Relaxed structures: Fd-3m Si(100) on P212121 BeO2H2(011)

5 cells of Si(100) on 2 of BeO2H2(011), with [031] along [01-1]; the film is strained by +3.2% and −3.1% in the plane and +0.1% along its normal. The learned potential PET-MAD placed the film on the substrate, for up to three pairs of terminations. DFT then relaxed up to 6 Å on each side of the interface, with the rest of the substrate held and the rest of the film rigid, and the same atoms of each slab alone.

The interface (Be32H74O64Si85), relaxed in r2SCAN+rVV10:
255
Lattice="0 8.3211 0 -8.8638 0 0 0 0 53.76" pbc="T T F"
H -5.117 5.88 7.397
H -0.685 5.88 7.397
H -7.865 7.429 7.529
H -3.433 7.429 7.529
O -5.937 5.411 7.573
O -1.505 5.411 7.573
H -5.558 4.267 8.085
H -1.126 4.267 8.085
O -7.933 7.043 8.4
O -3.501 7.043 8.4
H -6.098 0.782 8.677
H -1.666 0.782 8.677
O -5.142 0.74 8.772
O -0.71 0.74 8.772
O -5.334 3.417 8.776
O -0.902 3.417 8.776
Be -6.751 5.992 8.82
Be -2.319 5.992 8.82
Be -4.534 2.154 8.934
Be -0.102 2.154 8.934
H -8.318 4.508 9.303
H -3.886 4.508 9.303
Be -4.539 7.706 9.462
Be -0.107 7.706 9.462
O -7.568 2.133 9.598
O -3.137 2.133 9.598
O -7.435 4.758 9.634
O -3.003 4.758 9.634
Be -6.548 3.397 9.835
Be -2.116 3.397 9.835
O -5.771 6.764 9.891
O -1.339 6.764 9.891
H -7.548 1.375 10.213
H -3.116 1.375 10.213
H -7.217 7.646 10.695
H -2.785 7.646 10.695
H -5.577 6.354 10.751
H -1.145 6.354 10.751
O -8.095 8.053 10.816
O -3.664 8.053 10.816
O -5.941 3.205 11.338
O -1.509 3.205 11.338
H -7.847 4.873 11.367
H -3.415 4.873 11.367
H -5.051 3.582 11.471
H -0.619 3.582 11.471
H -5.456 1.525 11.899
H -1.024 1.525 11.899
O -8.043 4.476 12.237
O -3.611 4.476 12.237
Be -8.706 7.928 12.325
Be -4.274 7.928 12.325
O -5.253 0.88 12.607
O -0.821 0.88 12.607
O -5.171 6.566 12.571
O -0.74 6.566 12.571
Be -6.806 3.521 12.7
Be -2.374 3.521 12.7
H -6.064 6.855 12.857
H -1.632 6.855 12.857
H -8.28 1.908 13.135
H -3.848 1.908 13.135
Be -4.59 5.242 13.292
Be -0.158 5.242 13.292
O -7.387 2.197 13.421
O -2.955 2.197 13.421
O -7.468 7.883 13.385
O -3.037 7.883 13.385
Be -6.489 0.835 13.667
Be -2.058 0.835 13.667
O -5.827 4.287 13.755
O -1.395 4.287 13.755
H -7.672 7.238 14.092
H -3.24 7.238 14.092
H -7.232 5.181 14.488
H -2.8 5.181 14.488
H -5.624 3.895 14.629
H -1.192 3.895 14.629
O -8.124 5.558 14.639
O -3.692 5.558 14.639
O -5.908 0.701 15.169
O -1.476 0.701 15.169
H -7.84 2.364 15.179
H -3.408 2.364 15.179
H -5.016 1.079 15.32
H -0.584 1.079 15.32
H -5.456 7.343 15.716
H -1.024 7.343 15.716
O -8.043 1.972 16.053
O -3.611 1.972 16.053
Be -8.706 5.424 16.141
Be -4.274 5.424 16.141
O -5.171 4.063 16.387
O -0.74 4.063 16.387
O -5.253 6.697 16.424
O -0.821 6.697 16.424
Be -6.806 1.018 16.517
Be -2.374 1.018 16.517
H -6.064 4.351 16.674
H -1.632 4.351 16.674
H -8.28 7.725 16.951
H -3.848 7.725 16.951
Be -4.59 2.738 17.108
Be -0.158 2.738 17.108
O -7.468 5.379 17.201
O -3.037 5.379 17.201
O -7.387 8.014 17.237
O -2.955 8.014 17.237
Be -6.489 6.652 17.484
Be -2.058 6.652 17.484
O -5.827 1.784 17.572
O -1.395 1.784 17.572
H -7.673 4.766 17.928
H -3.251 4.765 17.929
H -7.256 2.672 18.328
H -2.811 2.719 18.349
H -5.632 1.408 18.447
H -1.202 1.363 18.424
O -8.155 3.021 18.478
O -3.712 3.064 18.494
H -3.453 8.252 18.943
O -5.92 6.513 18.989
O -1.471 6.529 18.954
H -5.038 6.911 19.121
H -0.59 6.913 19.114
H -7.865 8.205 19.066
H -0.932 4.822 19.544
H -5.443 4.842 19.644
O -3.65 7.845 19.809
O -8.05 7.779 19.923
Be -8.72 2.893 19.989
Be -4.239 2.973 20.037
O -0.831 4.158 20.248
Be -2.452 6.849 20.206
O -5.129 1.613 20.262
O -5.264 4.19 20.348
Be -6.793 6.833 20.341
O -0.709 1.525 20.367
H -6.013 1.886 20.583
H -1.586 1.846 20.656
Be -4.587 0.275 20.904
H -3.911 5.283 20.924
O -2.975 5.534 20.883
Be -0.198 0.126 20.996
O -7.455 2.824 21.01
O -2.975 2.979 21.118
H -8.272 5.341 21.101
O -7.32 5.511 21.077
Be -6.534 4.147 21.333
Be -2.062 4.308 21.267
O -1.513 7.572 21.331
O -5.81 7.657 21.38
H -7.756 2.426 21.836
H -2.659 0.129 21.898
H -3.208 2.43 21.878
H -1.345 6.877 22.006
H -5.488 7.063 22.107
O -3.509 0.589 22.196
H -7.274 8.177 22.265
O -8.232 8.293 22.471
Si -1.026 5.114 23.591
Si -6.226 3.671 23.673
Si -3.662 0.345 23.911
Si -8.694 7.345 23.911
Si -4.732 6.434 24.092
Si -8.291 3.91 24.917
Si -1.457 0.357 25
Si -4.94 2.116 24.951
Si -2.899 5.435 25.132
Si -6.683 7.095 25.213
Si -0.432 2.158 26.242
Si -3.871 3.707 26.38
Si -5.868 0.557 26.47
Si -7.503 5.402 26.552
Si -2.205 7.116 26.569
Si -2.135 2.929 27.742
Si -7.618 1.353 27.767
Si -5.662 4.58 27.758
Si -0.408 6.287 27.831
Si -4.038 7.994 27.774
Si -3.082 1.3 29.163
Si -6.627 2.964 29.163
Si -1.309 4.628 29.163
Si -4.854 6.292 29.163
Si -8.4 7.957 29.163
Si -1.308 0.469 30.494
Si -4.854 2.133 30.494
Si -8.399 3.797 30.494
Si -3.081 5.461 30.494
Si -6.626 7.126 30.494
Si -5.741 0.468 31.881
Si -0.422 2.132 31.881
Si -3.968 3.796 31.881
Si -7.513 5.46 31.881
Si -2.195 7.125 31.881
Si -7.513 1.301 33.212
Si -2.195 2.965 33.212
Si -5.74 4.629 33.212
Si -0.422 6.293 33.212
Si -3.967 7.958 33.212
Si -3.082 1.3 34.599
Si -6.627 2.964 34.599
Si -1.309 4.628 34.599
Si -4.854 6.292 34.599
Si -8.4 7.957 34.599
Si -1.308 0.469 35.93
Si -4.854 2.133 35.93
Si -8.399 3.797 35.93
Si -3.081 5.461 35.93
Si -6.626 7.126 35.93
Si -5.741 0.468 37.317
Si -0.422 2.132 37.317
Si -3.968 3.796 37.317
Si -7.513 5.46 37.317
Si -2.195 7.125 37.317
Si -7.513 1.301 38.648
Si -2.195 2.965 38.648
Si -5.74 4.629 38.648
Si -0.422 6.293 38.648
Si -3.967 7.958 38.648
Si -3.082 1.3 40.035
Si -6.627 2.964 40.035
Si -1.309 4.628 40.035
Si -4.854 6.292 40.035
Si -8.4 7.957 40.035
Si -1.308 0.469 41.362
Si -4.853 2.134 41.362
Si -8.399 3.798 41.362
Si -3.081 5.462 41.362
Si -6.626 7.126 41.362
Si -5.74 0.47 42.748
Si -0.422 2.134 42.748
Si -3.968 3.798 42.748
Si -7.513 5.463 42.748
Si -2.195 7.127 42.748
Si -7.513 1.305 44.075
Si -2.195 2.969 44.075
Si -5.74 4.633 44.075
Si -0.422 6.298 44.075
Si -3.967 7.962 44.075
Si -3.088 1.308 45.432
Si -6.633 2.972 45.432
Si -1.315 4.636 45.432
Si -4.86 6.3 45.432
Si -8.406 7.965 45.432
H -0.516 0.264 46.342
H -4.062 1.928 46.342
H -7.607 3.592 46.342
H -2.289 5.256 46.342
H -5.835 6.92 46.342
H -2.128 0.699 46.366
H -5.674 2.363 46.366
H -0.355 4.027 46.366
H -3.901 5.691 46.366
H -7.446 7.356 46.366

The strained slab of Fd-3m Si(100) alone (H10Si85), relaxed in r2SCAN+rVV10:
95
Lattice="0 8.3211 0 -8.8638 0 0 0 0 35.84" pbc="T T F"
Si -8.116 0.192 6.633
Si -1.597 3.925 6.639
Si -3.326 0.728 6.73
Si -7.076 2.142 7.236
Si -4.375 7.067 7.196
Si -1.273 0.457 7.909
Si -8.486 3.872 7.913
Si -6.616 7.247 7.936
Si -4.828 2.04 7.957
Si -2.886 5.426 7.957
Si -0.521 2.162 9.344
Si -3.983 3.804 9.283
Si -7.468 5.49 9.277
Si -2.05 7.109 9.371
Si -5.709 0.468 9.475
Si -7.556 1.33 10.692
Si -2.244 3.005 10.695
Si -5.729 4.644 10.651
Si -0.329 6.273 10.707
Si -3.871 7.94 10.701
Si -3.062 1.31 12.076
Si -6.607 2.974 12.076
Si -1.289 4.638 12.076
Si -4.834 6.303 12.076
Si -8.38 7.967 12.076
Si -1.288 0.479 13.407
Si -4.834 2.143 13.407
Si -8.379 3.807 13.407
Si -3.061 5.472 13.407
Si -6.606 7.136 13.407
Si -5.721 0.478 14.794
Si -0.402 2.142 14.794
Si -3.948 3.806 14.794
Si -7.493 5.471 14.794
Si -2.175 7.135 14.794
Si -7.493 1.311 16.125
Si -2.175 2.975 16.125
Si -5.72 4.639 16.125
Si -0.402 6.304 16.125
Si -3.947 7.968 16.125
Si -3.062 1.31 17.512
Si -6.607 2.974 17.512
Si -1.289 4.638 17.512
Si -4.834 6.303 17.512
Si -8.38 7.967 17.512
Si -1.288 0.479 18.843
Si -4.834 2.143 18.843
Si -8.379 3.807 18.843
Si -3.061 5.472 18.843
Si -6.606 7.136 18.843
Si -5.721 0.478 20.23
Si -0.402 2.142 20.23
Si -3.948 3.806 20.23
Si -7.493 5.471 20.23
Si -2.175 7.135 20.23
Si -7.493 1.311 21.561
Si -2.175 2.975 21.561
Si -5.72 4.639 21.561
Si -0.402 6.304 21.561
Si -3.947 7.968 21.561
Si -3.062 1.31 22.948
Si -6.607 2.974 22.948
Si -1.289 4.638 22.948
Si -4.834 6.303 22.948
Si -8.38 7.967 22.948
Si -1.288 0.479 24.275
Si -4.833 2.144 24.275
Si -8.379 3.808 24.275
Si -3.061 5.472 24.275
Si -6.606 7.136 24.275
Si -5.72 0.48 25.661
Si -0.402 2.144 25.661
Si -3.948 3.809 25.661
Si -7.493 5.473 25.661
Si -2.175 7.137 25.661
Si -7.493 1.315 26.988
Si -2.175 2.979 26.988
Si -5.72 4.644 26.988
Si -0.402 6.308 26.988
Si -3.947 7.972 26.988
Si -3.068 1.318 28.344
Si -6.613 2.982 28.344
Si -1.295 4.646 28.344
Si -4.84 6.311 28.344
Si -8.386 7.975 28.344
H -0.496 0.274 29.255
H -2.108 0.709 29.279
H -4.042 1.938 29.255
H -5.654 2.373 29.279
H -7.587 3.602 29.255
H -0.335 4.037 29.279
H -2.269 5.266 29.255
H -3.881 5.702 29.279
H -5.814 6.931 29.255
H -7.426 7.366 29.279
